Relaxed crystal structures

Sr3InN (Pm-3m), relaxed in r2SCAN:
{"group": "Pm-3m", "cell": {"a": 5.285}, "sites": [["Sr", "3c", 0, 0.5, 0.5], ["In", "1a", 0, 0, 0], ["N", "1b", 0.5, 0.5, 0.5]]}

Sr3AlN (Pm-3m), relaxed in r2SCAN:
{"group": "Pm-3m", "cell": {"a": 5.261}, "sites": [["Sr", "3c", 0, 0.5, 0.5], ["Al", "1a", 0, 0, 0], ["N", "1b", 0.5, 0.5, 0.5]]}

Sr3ZnN (Pm-3m), relaxed in r2SCAN:
{"group": "Pm-3m", "cell": {"a": 5.235}, "sites": [["Sr", "3c", 0, 0.5, 0.5], ["Zn", "1a", 0, 0, 0], ["N", "1b", 0.5, 0.5, 0.5]]}

Sr3InN (Pm-3m), relaxed in LDA:
{"group": "Pm-3m", "cell": {"a": 5.154}, "sites": [["Sr", "3c", 0, 0.5, 0.5], ["In", "1a", 0, 0, 0], ["N", "1b", 0.5, 0.5, 0.5]]}
